Relaxed structures: Ca6HfS8

In Ca6HfS8, a fraction x of the S atoms was replaced by Se. Every composition used one cell of 15 atoms with 8 of these sites, and the atoms and the lattice relaxed.

Ca6HfSe2S6 (Fm-3m), relaxed in PBEsol (VASP):
{"group": "Fm-3m", "cell": {"a": 11.333}, "sites": [["Ca", "24d", 0, 0.25, 0.25], ["Hf", "4a", 0, 0, 0], ["S", "24e", 0, 0, 0.2267], ["Se", "8c", 0.25, 0.25, 0.25]]}

Ca6HfSe2S6 (Fm-3m), relaxed in HSE06 (VASP):
{"group": "Fm-3m", "cell": {"a": 11.462}, "sites": [["Ca", "24d", 0, 0.25, 0.25], ["Hf", "4a", 0, 0, 0], ["S", "24e", 0, 0, 0.225], ["Se", "8c", 0.25, 0.25, 0.25]]}

Ca6HfSe5S3 (Fmm2), relaxed in PBEsol (VASP):
{"group": "Fmm2", "cell": {"a": 11.404, "b": 11.569, "c": 11.502}, "sites": [["Ca", "8b", 0.25, 0.25, 0.499], ["Ca", "8c", 0, 0.2469, 0.7498], ["Ca", "8d", 0.2464, 0, 0.7495], ["Hf", "4a", 0, 0, 0.9977], ["S", "4a", 0, 0, 0.7759], ["S", "8c", 0, 0.2212, 0.9996], ["Se", "4a", 0, 0, 0.2335], ["Se", "8b", 0.25, 0.25, 0.249], ["Se", "8d", 0.2372, 0, 0.9996]]}

Ca6HfSe5S3 (Fmm2), relaxed in HSE06 (VASP):
{"group": "Fmm2", "cell": {"a": 11.541, "b": 11.702, "c": 11.638}, "sites": [["Ca", "8b", 0.25, 0.25, 0.4991], ["Ca", "8c", 0, 0.2472, 0.75], ["Ca", "8d", 0.2467, 0, 0.7497], ["Hf", "4a", 0, 0, 0.9974], ["S", "4a", 0, 0, 0.7774], ["S", "8c", 0, 0.2195, 0.9995], ["Se", "4a", 0, 0, 0.2314], ["Se", "8b", 0.25, 0.25, 0.249], ["Se", "8d", 0.2352, 0, 0.9996]]}

Ca6HfSe6S2 (I4/mmm), relaxed in PBEsol (VASP):
{"group": "I4/mmm", "cell": {"a": 8.13, "c": 11.644}, "sites": [["Ca", "4c", 0, 0.5, 0], ["Ca", "8f", 0.25, 0.25, 0.25], ["Hf", "2a", 0, 0, 0], ["S", "4e", 0, 0, 0.2195], ["Se", "4d", 0, 0.5, 0.25], ["Se", "8h", 0.2349, 0.2349, 0]]}

Ca6HfSe6S2 (I4/mmm), relaxed in HSE06 (VASP):
{"group": "I4/mmm", "cell": {"a": 8.228, "c": 11.777}, "sites": [["Ca", "4c", 0, 0.5, 0], ["Ca", "8f", 0.25, 0.25, 0.25], ["Hf", "2a", 0, 0, 0], ["S", "4e", 0, 0, 0.2178], ["Se", "4d", 0, 0.5, 0.25], ["Se", "8h", 0.2329, 0.2329, 0]]}

Ca6HfSe8 (Fm-3m), relaxed in PBEsol (VASP):
{"group": "Fm-3m", "cell": {"a": 11.653}, "sites": [["Ca", "24d", 0, 0.25, 0.25], ["Hf", "4a", 0, 0, 0], ["Se", "8c", 0.25, 0.25, 0.25], ["Se", "24e", 0, 0, 0.2311]]}

Ca6HfSe8 (Fm-3m), relaxed in HSE06 (VASP):
{"group": "Fm-3m", "cell": {"a": 11.793}, "sites": [["Ca", "24d", 0, 0.25, 0.25], ["Hf", "4a", 0, 0, 0], ["Se", "8c", 0.25, 0.25, 0.25], ["Se", "24e", 0, 0, 0.2292]]}
